Relaxed structures from a DFT study of interstitial C in AlN (P63mc)

They can include metastable forms and reference structures, such as a clean host or a free molecule. Learned potentials proposed many of the starting structures, and made any amorphous part.

A periodic cell (Al150CN150, charge +2), relaxed in DD-r2SCAN (23.6% exact exchange):
301
Lattice="15.468 0 0 -7.734 13.3956 0 0 0 14.8518" pbc="T T T"
Al -0.006 1.782 -0.001
Al 9.285 1.782 -0.001
Al -1.553 4.463 -0.001
Al 10.833 4.463 -0.001
Al -3.094 7.146 -0.001
Al -4.637 9.826 -0.001
Al -1.552 9.826 -0.001
Al -6.186 12.502 -0.001
Al -3.094 12.498 -0.001
Al -0.002 12.502 -0.001
Al 3.092 12.509 -0.001
Al 6.187 12.509 -0.001
Al 4.64 6.251 1.705
N 4.64 4.397 1.785
N 3.034 7.178 1.785
N 6.245 7.178 1.785
N -0.001 1.787 1.892
N 3.089 1.78 1.892
N 6.19 1.78 1.892
N 9.281 1.787 1.892
N 12.374 1.786 1.889
N -1.547 4.464 1.892
N 1.553 4.469 1.889
N 7.727 4.469 1.889
N 10.826 4.464 1.892
N -3.094 7.146 1.89
N -0.008 7.144 1.892
N 9.287 7.144 1.892
N -4.64 9.824 1.892
N -1.548 9.824 1.892
N 1.543 9.83 1.892
N 4.64 9.816 1.889
N 7.737 9.83 1.892
N -6.187 12.502 1.89
N -3.094 12.502 1.892
N -0.002 12.502 1.89
N 3.094 12.503 1.892
N 6.185 12.503 1.892
Al 3.092 3.562 2.449
Al 6.187 3.562 2.449
Al 1.537 6.256 2.449
Al 7.742 6.256 2.449
Al 3.085 8.936 2.449
Al 6.195 8.936 2.449
Al 1.539 0.888 2.469
Al 4.64 0.887 2.469
Al 7.74 0.888 2.469
Al 10.83 0.895 2.472
Al 13.918 0.895 2.472
Al -0.003 3.571 2.472
Al 9.282 3.571 2.472
Al 12.374 3.569 2.472
Al -1.555 6.248 2.469
Al 10.835 6.248 2.469
Al -3.094 8.931 2.472
Al -0.006 8.934 2.469
Al 9.285 8.934 2.469
Al -4.641 11.61 2.472
Al -1.548 11.61 2.472
Al 1.545 11.618 2.469
Al 4.64 11.612 2.472
Al 7.734 11.618 2.469
C 4.64 6.251 3.643
N 1.537 0.89 4.361
N 4.64 0.898 4.368
N 7.743 0.89 4.361
N 10.829 0.895 4.364
N 13.918 0.895 4.364
N 0.006 3.576 4.367
N 3.096 3.569 4.363
N 6.184 3.569 4.363
N 9.273 3.576 4.367
N 12.374 3.57 4.364
N -1.555 6.245 4.361
N 10.835 6.245 4.361
N 1.545 6.255 4.363
N 7.734 6.255 4.363
N -3.094 8.929 4.364
N 0.003 8.928 4.368
N 3.089 8.93 4.363
N 6.19 8.93 4.363
N 9.276 8.928 4.368
N -4.643 11.611 4.364
N -1.546 11.611 4.364
N 1.548 11.62 4.361
N 4.64 11.602 4.367
N 7.731 11.62 4.361
N 4.64 6.251 4.811
Al -0.008 1.785 4.949
Al 3.072 1.751 4.948
Al 6.207 1.751 4.948
Al 9.287 1.785 4.949
Al 12.374 1.786 4.95
Al -1.552 4.46 4.949
Al 10.832 4.46 4.949
Al -3.094 7.145 4.949
Al -0.042 7.144 4.948
Al 9.321 7.144 4.948
Al -4.636 9.826 4.949
Al -1.552 9.826 4.949
Al 1.526 9.859 4.948
Al 7.753 9.859 4.948
Al -6.188 12.502 4.949
Al -3.094 12.497 4.949
Al -0.001 12.502 4.949
Al 3.095 12.509 4.949
Al 6.184 12.509 4.949
Al 1.537 4.46 4.966
Al 7.742 4.46 4.966
Al 4.64 9.834 4.966
Al 4.64 4.174 5.11
Al 2.841 7.29 5.11
Al 6.439 7.29 5.11
N 0 1.786 6.839
N 3.092 1.792 6.84
N 6.188 1.792 6.84
N 9.28 1.786 6.839
N 12.374 1.786 6.84
N -1.547 4.466 6.839
N 10.826 4.466 6.839
N -3.094 7.145 6.838
N 0.004 7.141 6.84
N 9.275 7.141 6.84
N -4.642 9.823 6.838
N -1.546 9.823 6.838
N 1.552 9.821 6.84
N 7.728 9.821 6.84
N -6.187 12.502 6.838
N -3.094 12.504 6.838
N -0.001 12.502 6.838
N 3.093 12.502 6.839
N 6.187 12.502 6.839
N 4.64 4.442 6.915
N 1.552 4.469 6.856
N 7.728 4.469 6.856
N 3.073 7.156 6.915
N 6.207 7.156 6.915
N 4.64 9.817 6.856
Al 1.54 0.889 7.428
Al 4.64 0.888 7.428
Al 7.739 0.889 7.428
Al 10.829 0.894 7.426
Al 13.919 0.894 7.426
Al -0.011 3.567 7.429
Al 9.29 3.567 7.429
Al 12.374 3.57 7.426
Al -1.554 6.249 7.428
Al 10.834 6.249 7.428
Al -3.094 8.931 7.425
Al -0.005 8.933 7.428
Al 9.285 8.933 7.428
Al -4.64 11.609 7.425
Al -1.548 11.609 7.425
Al 1.545 11.617 7.428
Al 4.64 11.621 7.429
Al 7.734 11.617 7.428
Al 3.067 3.553 7.484
Al 6.212 3.553 7.484
Al 1.517 6.238 7.484
Al 7.763 6.238 7.484
Al 4.64 6.251 7.479
Al 3.09 8.962 7.484
Al 6.19 8.962 7.484
N 1.545 0.893 9.314
N 4.64 0.892 9.314
N 7.734 0.893 9.314
N 10.827 0.893 9.314
N 13.92 0.893 9.314
N -0.003 3.571 9.316
N 9.283 3.571 9.316
N 12.374 3.572 9.314
N -1.548 6.251 9.314
N 10.827 6.251 9.314
N -3.094 8.93 9.314
N -0.001 8.931 9.314
N 9.281 8.931 9.314
N -4.641 11.61 9.314
N -1.547 11.61 9.314
N 1.546 11.61 9.314
N 4.64 11.613 9.316
N 7.733 11.61 9.314
N 3.091 3.57 9.355
N 6.189 3.57 9.355
N 1.543 6.251 9.355
N 4.64 6.251 9.354
N 7.736 6.251 9.355
N 3.092 8.933 9.355
N 6.187 8.933 9.355
Al -0.003 1.783 9.903
Al 3.092 1.77 9.911
Al 6.188 1.77 9.911
Al 9.283 1.783 9.903
Al 12.374 1.786 9.901
Al -1.551 4.464 9.903
Al 1.531 4.457 9.92
Al 4.64 4.462 9.939
Al 7.748 4.457 9.92
Al 10.831 4.464 9.903
Al -3.094 7.146 9.901
Al 3.09 7.146 9.939
Al 6.19 7.146 9.939
Al -0.015 7.151 9.911
Al 9.295 7.151 9.911
Al -4.638 9.826 9.901
Al -1.551 9.826 9.901
Al 1.533 9.833 9.911
Al 4.64 9.841 9.92
Al 7.747 9.833 9.911
Al -6.186 12.502 9.901
Al -3.094 12.499 9.901
Al -0.002 12.502 9.901
Al 3.092 12.507 9.903
Al 6.188 12.507 9.903
N -0.001 1.784 11.792
N 3.093 1.774 11.793
N 6.187 1.774 11.793
N 9.281 1.784 11.792
N 12.374 1.786 11.791
N -1.549 4.466 11.792
N 1.535 4.459 11.797
N 4.64 4.47 11.841
N 7.744 4.459 11.797
N 10.829 4.466 11.792
N -3.094 7.146 11.79
N 3.097 7.142 11.841
N 6.183 7.142 11.841
N -0.011 7.15 11.793
N 9.291 7.15 11.793
N -4.639 9.825 11.791
N -1.549 9.825 11.791
N 1.536 9.83 11.793
N 4.64 9.836 11.797
N 7.744 9.83 11.793
N -6.186 12.502 11.79
N -3.094 12.5 11.791
N -0.002 12.502 11.79
N 3.092 12.504 11.792
N 6.188 12.504 11.792
Al 1.541 0.887 12.377
Al 4.64 0.884 12.379
Al 7.738 0.887 12.377
Al 10.829 0.894 12.376
Al 13.919 0.894 12.376
Al -0.013 3.565 12.38
Al 3.071 3.553 12.361
Al 6.208 3.553 12.361
Al 9.292 3.565 12.38
Al 12.374 3.57 12.376
Al 1.519 6.242 12.361
Al 7.761 6.242 12.361
Al -1.555 6.25 12.377
Al 4.64 6.251 12.414
Al 10.835 6.25 12.377
Al -3.094 8.931 12.375
Al -0.008 8.935 12.379
Al 9.288 8.935 12.379
Al 3.087 8.959 12.361
Al 6.192 8.959 12.361
Al -4.64 11.609 12.375
Al -1.548 11.609 12.375
Al 1.543 11.617 12.377
Al 4.64 11.624 12.38
Al 7.736 11.617 12.377
N 3.064 3.547 14.243
N 6.216 3.547 14.243
N 1.509 6.239 14.243
N 7.77 6.239 14.243
N 3.086 8.969 14.243
N 6.194 8.969 14.243
N 1.539 0.888 14.267
N 4.64 0.892 14.271
N 7.74 0.888 14.267
N 10.829 0.894 14.267
N 13.919 0.894 14.267
N -0.009 3.568 14.27
N 9.288 3.568 14.27
N 12.374 3.57 14.267
N -1.556 6.248 14.267
N 10.835 6.248 14.267
N -3.094 8.931 14.267
N -0.002 8.931 14.271
N 9.281 8.931 14.271
N -4.641 11.61 14.267
N -1.547 11.61 14.267
N 1.545 11.618 14.267
N 4.64 11.619 14.27
N 7.735 11.618 14.267
N 4.64 6.251 14.403
Al 3.082 1.765 14.849
Al 6.197 1.765 14.849
Al 12.374 1.786 14.85
Al 4.64 4.351 14.751
Al 1.532 4.457 14.841
Al 7.748 4.457 14.841
Al -0.025 7.146 14.849
Al 9.304 7.146 14.849
Al 2.994 7.202 14.751
Al 6.286 7.202 14.751
Al 1.533 9.844 14.849
Al 4.64 9.84 14.841
Al 7.747 9.844 14.849

A periodic cell (Al150CN150, charge +1, net moment 1 μB), relaxed in DD-r2SCAN (23.6% exact exchange):
301
Lattice="15.468 0 0 -7.734 13.3956 0 0 0 14.8518" pbc="T T T"
Al 4.643 4.459 0
Al 10.83 4.467 0.002
Al -0.005 12.508 0
N 5.758 1.54 1.443
N -0.02 1.792 1.883
N 3.019 1.781 1.873
N 9.368 1.792 1.888
N 12.402 1.795 1.885
N -1.541 4.472 1.889
N 1.553 4.466 1.891
N 4.645 4.488 1.905
N 7.781 4.538 1.888
N 10.839 4.472 1.895
N -3.086 7.147 1.889
N 0 7.145 1.89
N 6.188 7.149 1.897
N 3.084 7.152 1.887
N 9.301 7.164 1.885
N -4.646 9.804 1.883
N -1.543 9.829 1.89
N 1.548 9.812 1.887
N 4.638 9.823 1.891
N 7.732 9.821 1.889
N -3.135 12.441 1.872
N -6.198 12.497 1.887
N 0.021 12.496 1.905
N 3.098 12.502 1.897
N 6.184 12.503 1.889
C 6.594 2.021 2.201
Al 4.396 0.753 2.497
Al 1.489 0.887 2.471
Al 10.899 0.892 2.479
Al 13.925 0.891 2.475
Al 0 3.576 2.471
Al 3.091 3.572 2.478
Al 9.302 3.585 2.487
Al 12.386 3.579 2.474
Al -1.543 6.254 2.474
Al 1.543 6.253 2.474
Al 4.62 6.289 2.478
Al 7.768 6.314 2.479
Al 10.839 6.259 2.474
Al -3.091 8.929 2.471
Al -0.001 8.927 2.474
Al 3.093 8.931 2.476
Al 6.185 8.938 2.477
Al 9.281 8.935 2.475
Al -4.675 11.563 2.471
Al -1.549 11.608 2.478
Al 1.569 11.574 2.478
Al 4.645 11.605 2.477
Al 7.723 11.604 2.472
Al 8.029 0.773 2.629
Al 6.23 3.888 2.629
N 4.657 0.903 4.333
N 1.552 0.894 4.362
N 10.841 0.895 4.372
N 13.927 0.892 4.366
N 0.003 3.573 4.362
N 3.101 3.575 4.371
N 9.282 3.574 4.381
N 12.379 3.573 4.366
N -1.544 6.253 4.365
N 1.549 6.253 4.365
N 4.639 6.26 4.37
N 7.742 6.262 4.372
N 10.83 6.256 4.366
N -3.092 8.934 4.362
N 0.002 8.932 4.365
N 3.096 8.932 4.366
N 6.188 8.934 4.367
N 9.283 8.937 4.366
N -4.637 11.614 4.362
N -1.541 11.615 4.371
N 1.553 11.605 4.37
N 4.643 11.61 4.367
N 7.734 11.61 4.363
N 7.786 0.87 4.46
N 6.193 3.629 4.46
Al 1.543 4.469 4.949
Al -1.546 9.819 4.949
Al -6.19 12.501 4.948
Al 0.001 1.79 4.952
Al 3.091 1.796 4.96
Al 6.211 1.8 4.966
Al 9.323 1.802 5.009
Al 12.389 1.79 4.959
Al -1.543 4.469 4.951
Al 4.618 4.492 5
Al 7.768 4.495 5.009
Al 10.84 4.473 4.955
Al -3.089 7.147 4.951
Al 0.001 7.145 4.951
Al 3.089 7.151 4.957
Al 6.189 7.153 4.959
Al 9.291 7.156 4.958
Al -4.637 9.823 4.952
Al 1.55 9.817 4.956
Al 4.642 9.825 4.954
Al 7.734 9.826 4.952
Al -3.087 12.496 4.959
Al 0.011 12.471 5
Al 3.101 12.501 4.959
Al 6.189 12.502 4.952
N 0.001 1.789 6.838
N 3.1 1.786 6.843
N 6.19 1.788 6.849
N 12.379 1.788 6.846
N -1.545 4.467 6.84
N 1.546 4.467 6.838
N 10.833 4.469 6.844
N -3.091 7.146 6.84
N 0.001 7.146 6.841
N 3.093 7.147 6.844
N 6.188 7.146 6.846
N 9.284 7.148 6.846
N -4.638 9.824 6.838
N -1.546 9.822 6.838
N 1.548 9.823 6.844
N 4.64 9.824 6.843
N 7.734 9.824 6.841
N -6.188 12.502 6.834
N -3.091 12.509 6.843
N 3.095 12.504 6.846
N 6.188 12.503 6.841
N 9.294 1.794 6.88
N 4.634 4.474 6.873
N 7.747 4.474 6.88
N 0.004 12.494 6.873
Al 1.543 0.89 7.419
Al 4.643 0.895 7.439
Al 7.74 0.892 7.439
Al 10.842 0.889 7.443
Al 13.925 0.893 7.427
Al -0.001 3.574 7.426
Al 3.085 3.577 7.432
Al 6.189 3.578 7.439
Al 12.38 3.575 7.43
Al -1.545 6.253 7.426
Al 1.546 6.253 7.428
Al 4.639 6.264 7.44
Al 7.738 6.266 7.443
Al 10.832 6.255 7.43
Al -3.092 8.929 7.426
Al 0.001 8.929 7.428
Al 3.094 8.931 7.431
Al 6.187 8.934 7.43
Al 9.282 8.934 7.427
Al -4.645 11.608 7.419
Al -1.547 11.601 7.432
Al 1.557 11.603 7.44
Al 4.643 11.609 7.43
Al 7.733 11.609 7.425
Al 9.296 3.582 7.452
N 1.538 0.889 9.303
N 4.639 0.893 9.332
N 7.731 0.894 9.334
N 10.833 0.889 9.326
N 13.919 0.892 9.315
N -0.001 3.573 9.315
N 3.086 3.577 9.312
N 6.187 3.57 9.334
N 9.287 3.576 9.332
N 12.375 3.573 9.319
N -1.547 6.252 9.316
N 1.546 6.252 9.318
N 4.639 6.258 9.324
N 7.733 6.259 9.326
N 10.828 6.252 9.319
N -3.094 8.929 9.315
N 0 8.93 9.318
N 3.093 8.931 9.32
N 6.185 8.931 9.318
N 9.278 8.93 9.315
N -4.649 11.604 9.303
N -1.547 11.601 9.312
N 1.552 11.606 9.324
N 4.64 11.608 9.318
N 7.73 11.608 9.313
Al -0.005 1.787 9.896
Al 3.073 1.792 9.878
Al 6.186 1.786 9.914
Al 9.29 1.789 9.899
Al 12.378 1.788 9.905
Al -1.547 4.467 9.902
Al 1.54 4.468 9.903
Al 4.631 4.472 9.893
Al 7.741 4.473 9.899
Al 10.834 4.47 9.91
Al -3.092 7.144 9.902
Al -0.001 7.144 9.902
Al 3.09 7.147 9.906
Al 6.185 7.149 9.908
Al 9.283 7.147 9.905
Al -4.643 9.819 9.896
Al -1.548 9.817 9.903
Al 1.547 9.82 9.906
Al 4.64 9.824 9.904
Al 7.732 9.823 9.9
Al -6.193 12.5 9.892
Al -3.099 12.482 9.878
Al 0 12.491 9.893
Al 3.097 12.499 9.908
Al 6.186 12.502 9.9
N -0.012 1.788 11.785
N 3.057 1.796 11.755
N 6.175 1.78 11.836
N 9.29 1.789 11.786
N 12.373 1.788 11.793
N -1.548 4.466 11.792
N 1.541 4.467 11.793
N 4.627 4.472 11.781
N 7.741 4.472 11.786
N 10.829 4.466 11.799
N -3.094 7.143 11.792
N -0.002 7.144 11.792
N 3.09 7.145 11.796
N 6.183 7.144 11.797
N 9.282 7.143 11.793
N -4.645 9.813 11.785
N -1.548 9.818 11.793
N 1.545 9.82 11.796
N 4.638 9.823 11.794
N 7.73 9.821 11.79
N -6.194 12.499 11.782
N -3.104 12.466 11.755
N -0.001 12.489 11.781
N 3.091 12.5 11.797
N 6.182 12.501 11.79
Al 4.572 0.854 12.274
Al 7.765 0.871 12.334
Al 6.183 3.611 12.334
Al 1.526 0.889 12.362
Al 10.834 0.891 12.374
Al 13.916 0.891 12.372
Al -0.005 3.572 12.374
Al 3.085 3.572 12.367
Al 9.284 3.574 12.375
Al 12.376 3.573 12.378
Al -1.548 6.251 12.376
Al 1.542 6.252 12.377
Al 4.634 6.255 12.378
Al 7.735 6.258 12.374
Al 10.829 6.253 12.378
Al -3.096 8.927 12.374
Al -0.002 8.927 12.377
Al 3.092 8.93 12.377
Al 6.184 8.931 12.377
Al 9.276 8.928 12.372
Al -4.655 11.594 12.362
Al -1.551 11.603 12.366
Al 1.547 11.603 12.378
Al 4.639 11.607 12.377
Al 7.727 11.606 12.371
N 4.538 0.834 14.127
N 7.739 0.888 14.23
N 6.185 3.58 14.229
N 1.519 0.885 14.253
N 10.827 0.891 14.265
N 13.913 0.889 14.261
N -0.001 3.572 14.266
N 3.097 3.566 14.267
N 9.277 3.571 14.273
N 12.374 3.573 14.269
N 1.545 6.249 14.268
N 4.639 6.245 14.273
N -1.547 6.252 14.266
N 7.731 6.252 14.265
N 10.828 6.251 14.269
N -3.095 8.93 14.266
N -0.003 8.931 14.268
N 3.092 8.93 14.267
N 6.182 8.928 14.269
N 9.273 8.926 14.261
N -4.662 11.59 14.253
N -1.551 11.616 14.267
N 1.54 11.612 14.273
N 4.635 11.607 14.269
N 7.723 11.604 14.263
Al 6.11 1.742 14.436
Al -0.016 1.786 14.843
Al 3.063 1.773 14.816
Al 9.285 1.785 14.842
Al 12.376 1.788 14.845
Al -1.546 4.468 14.85
Al 1.545 4.464 14.849
Al 7.734 4.47 14.842
Al -3.092 7.144 14.85
Al 3.089 7.145 14.847
Al 6.185 7.145 14.85
Al 9.282 7.145 14.845
Al -4.649 9.811 14.843
Al -1.549 9.823 14.849
Al 1.544 9.82 14.847
Al 7.729 9.82 14.847
Al -6.201 12.495 14.839
Al -3.121 12.483 14.815
Al 3.093 12.501 14.85
Al 6.181 12.501 14.847
Al -0.002 7.144 14.85
Al 4.637 9.822 14.85

A periodic cell (Al150CN150, net moment 2 μB), relaxed in DD-r2SCAN (23.6% exact exchange):
301
Lattice="15.468 0 0 -7.734 13.3956 0 0 0 14.8518" pbc="T T T"
Al -1.547 4.466 0
Al 1.551 4.46 -0.001
Al 4.65 4.45 0.004
Al 10.824 4.464 0.005
Al -3.093 7.144 0
Al -0.001 7.144 0
Al 6.185 7.141 0
Al -1.55 9.83 -0.001
Al 4.637 9.822 0.001
Al -0.008 12.52 0.004
Al 3.089 12.504 0
N 5.733 1.524 1.373
N -0.021 1.79 1.886
N 3.015 1.781 1.881
N 9.357 1.783 1.892
N 12.396 1.792 1.887
N -1.543 4.47 1.891
N 1.552 4.466 1.892
N 4.648 4.485 1.906
N 7.769 4.533 1.892
N 10.831 4.468 1.897
N -3.088 7.146 1.891
N 0.001 7.145 1.891
N 3.087 7.151 1.888
N 6.187 7.151 1.897
N 9.296 7.161 1.887
N -4.648 9.804 1.886
N -1.543 9.829 1.892
N 1.549 9.815 1.888
N 4.638 9.823 1.892
N 7.731 9.821 1.891
N -3.138 12.437 1.881
N -6.201 12.495 1.888
N 0.02 12.5 1.906
N 3.099 12.5 1.897
N 6.183 12.502 1.891
C 6.444 1.935 2.381
Al 4.463 0.791 2.486
Al 1.499 0.887 2.475
Al 10.882 0.892 2.482
Al 13.922 0.891 2.476
Al 0.001 3.574 2.471
Al 3.098 3.565 2.478
Al 9.282 3.573 2.485
Al 12.38 3.576 2.475
Al -1.544 6.253 2.475
Al 1.545 6.252 2.474
Al 4.626 6.277 2.48
Al 7.76 6.3 2.482
Al 10.833 6.255 2.475
Al -3.092 8.931 2.471
Al -0.001 8.93 2.474
Al 3.093 8.93 2.476
Al 6.184 8.936 2.478
Al 9.279 8.933 2.476
Al -4.67 11.572 2.475
Al -1.551 11.617 2.478
Al 1.562 11.585 2.48
Al 4.643 11.605 2.478
Al 7.724 11.604 2.474
Al 7.96 0.811 2.629
Al 6.229 3.81 2.629
N 1.539 0.892 4.367
N 4.612 0.877 4.359
N 10.854 0.894 4.375
N 13.927 0.891 4.367
N 0.002 3.573 4.363
N 3.101 3.577 4.373
N 9.284 3.575 4.383
N 12.381 3.574 4.368
N -1.544 6.253 4.367
N 1.548 6.254 4.366
N 4.635 6.269 4.372
N 7.747 6.274 4.375
N 10.831 6.257 4.368
N -3.092 8.932 4.363
N 0.003 8.93 4.366
N 3.096 8.932 4.367
N 6.187 8.935 4.369
N 9.282 8.937 4.367
N -4.645 11.604 4.367
N -1.54 11.614 4.373
N 1.559 11.596 4.372
N 4.644 11.608 4.369
N 7.731 11.608 4.365
N 7.831 0.85 4.488
N 6.198 3.678 4.488
Al 6.213 1.802 4.841
Al 1.545 4.468 4.948
Al -1.546 9.822 4.948
Al -6.191 12.501 4.948
Al -0.001 1.789 4.952
Al 3.085 1.79 4.958
Al 9.331 1.798 5.01
Al 12.391 1.79 4.959
Al -1.543 4.468 4.951
Al 4.621 4.498 4.999
Al 7.769 4.504 5.01
Al 10.838 4.472 4.953
Al -3.089 7.147 4.951
Al 0.001 7.145 4.951
Al 3.089 7.153 4.956
Al 6.189 7.152 4.957
Al 9.292 7.158 4.959
Al -4.639 9.821 4.952
Al 1.551 9.816 4.956
Al 4.641 9.824 4.954
Al 7.734 9.825 4.953
Al -3.095 12.494 4.958
Al 0.018 12.47 4.999
Al 3.1 12.502 4.957
Al 6.188 12.503 4.953
N -0.001 1.789 6.84
N 3.091 1.789 6.844
N 6.19 1.788 6.796
N 12.382 1.789 6.848
N -1.544 4.468 6.841
N 1.542 4.469 6.837
N 10.838 4.472 6.844
N -3.09 7.146 6.841
N 0.001 7.145 6.842
N 3.091 7.149 6.846
N 6.189 7.148 6.847
N 9.287 7.15 6.848
N -4.639 9.821 6.84
N -1.546 9.818 6.837
N 1.549 9.82 6.846
N 4.64 9.824 6.845
N 7.734 9.824 6.843
N -6.191 12.501 6.835
N -3.093 12.499 6.844
N 3.097 12.503 6.847
N 6.187 12.503 6.843
N 9.305 1.799 6.883
N 4.627 4.48 6.874
N 7.757 4.481 6.883
N 0.006 12.484 6.874
Al 1.543 0.89 7.417
Al 4.653 0.901 7.404
Al 7.732 0.898 7.401
Al 10.843 0.89 7.442
Al 13.925 0.893 7.429
Al 0 3.575 7.426
Al 3.084 3.577 7.427
Al 6.19 3.569 7.401
Al 9.299 3.583 7.449
Al 12.38 3.575 7.43
Al -1.545 6.253 7.427
Al 1.546 6.253 7.428
Al 4.639 6.264 7.439
Al 7.739 6.267 7.442
Al 10.833 6.255 7.43
Al -3.092 8.93 7.426
Al 0.001 8.93 7.428
Al 3.094 8.931 7.433
Al 6.187 8.933 7.43
Al 9.282 8.934 7.429
Al -4.645 11.608 7.417
Al -1.547 11.599 7.427
Al 1.556 11.603 7.439
Al 4.643 11.609 7.43
Al 7.733 11.609 7.426
N 1.535 0.888 9.301
N 4.639 0.893 9.307
N 7.732 0.895 9.309
N 10.836 0.888 9.326
N 13.92 0.892 9.318
N -0.002 3.573 9.316
N 3.084 3.579 9.307
N 6.187 3.571 9.309
N 9.291 3.578 9.328
N 12.376 3.573 9.321
N -1.547 6.252 9.318
N 1.546 6.253 9.319
N 4.64 6.261 9.323
N 7.734 6.262 9.326
N 10.829 6.253 9.321
N -3.094 8.929 9.316
N 0 8.929 9.319
N 3.093 8.931 9.322
N 6.186 8.932 9.32
N 9.279 8.931 9.318
N -4.651 11.603 9.301
N -1.546 11.599 9.307
N 1.554 11.605 9.323
N 4.641 11.608 9.32
N 7.73 11.608 9.315
Al -0.003 1.786 9.898
Al 3.077 1.791 9.863
Al 6.188 1.787 9.888
Al 9.286 1.787 9.886
Al 12.377 1.788 9.906
Al -1.546 4.466 9.904
Al 1.543 4.467 9.903
Al 4.635 4.468 9.88
Al 7.738 4.47 9.886
Al 10.833 4.469 9.911
Al -3.093 7.145 9.904
Al -0.001 7.144 9.904
Al 3.091 7.146 9.907
Al 6.186 7.149 9.908
Al 9.283 7.147 9.906
Al -4.642 9.821 9.898
Al -1.547 9.819 9.903
Al 1.546 9.821 9.907
Al 4.64 9.824 9.905
Al 7.732 9.824 9.902
Al -6.191 12.501 9.892
Al -3.098 12.486 9.863
Al -0.001 12.497 9.88
Al 3.096 12.5 9.908
Al 6.186 12.502 9.902
N 3.057 1.797 11.738
N -3.103 12.466 11.738
N -0.011 1.787 11.786
N 6.177 1.781 11.8
N 9.289 1.79 11.774
N 12.373 1.788 11.795
N -1.548 4.466 11.794
N 1.542 4.467 11.793
N 4.628 4.471 11.769
N 7.741 4.472 11.774
N 10.829 4.467 11.799
N -3.094 7.143 11.794
N -0.001 7.144 11.794
N 3.09 7.145 11.797
N 6.184 7.144 11.797
N 9.282 7.143 11.795
N -4.645 9.814 11.786
N -1.548 9.819 11.793
N 1.545 9.821 11.797
N 4.638 9.823 11.795
N 7.73 9.821 11.792
N -6.193 12.5 11.782
N -0.002 12.49 11.769
N 3.091 12.501 11.797
N 6.183 12.501 11.792
Al 4.579 0.858 12.259
Al 7.758 0.876 12.326
Al 6.184 3.602 12.326
Al 1.534 0.892 12.364
Al 10.828 0.893 12.375
Al 13.917 0.892 12.375
Al -0.003 3.571 12.376
Al 3.09 3.568 12.363
Al 9.279 3.572 12.373
Al 12.374 3.573 12.381
Al 4.636 6.249 12.377
Al -1.548 6.251 12.378
Al 1.544 6.251 12.379
Al 7.734 6.253 12.375
Al 10.828 6.252 12.381
Al -3.096 8.929 12.376
Al -0.003 8.929 12.379
Al 3.092 8.93 12.379
Al 6.184 8.929 12.379
Al 9.277 8.928 12.375
Al -4.649 11.6 12.364
Al -1.552 11.609 12.363
Al 1.542 11.607 12.377
Al 4.638 11.608 12.379
Al 7.729 11.607 12.374
N 4.529 0.829 14.093
N 7.746 0.887 14.21
N 6.188 3.586 14.21
N 1.521 0.887 14.254
N 10.825 0.892 14.265
N 13.913 0.89 14.263
N -0.001 3.572 14.268
N 3.099 3.564 14.263
N 9.275 3.57 14.27
N 12.373 3.573 14.271
N 1.545 6.248 14.269
N 4.639 6.243 14.271
N 7.732 6.25 14.265
N -1.547 6.252 14.268
N 10.827 6.25 14.271
N -3.095 8.93 14.268
N -0.004 8.931 14.269
N 3.091 8.929 14.269
N 6.182 8.927 14.27
N 9.273 8.925 14.263
N -4.659 11.591 14.254
N -1.552 11.619 14.263
N 1.538 11.613 14.271
N 4.635 11.607 14.27
N 7.724 11.604 14.264
Al 6.109 1.742 14.478
Al -0.011 1.784 14.846
Al 3.08 1.768 14.825
Al 9.273 1.782 14.85
Al 12.372 1.786 14.848
Al 7.726 4.461 14.85
Al 3.092 7.142 14.849
Al 9.279 7.143 14.848
Al -4.648 9.815 14.846
Al 1.543 9.824 14.849
Al 7.73 9.82 14.85
Al -6.197 12.497 14.842
Al -3.117 12.5 14.825
Al 6.182 12.501 14.85
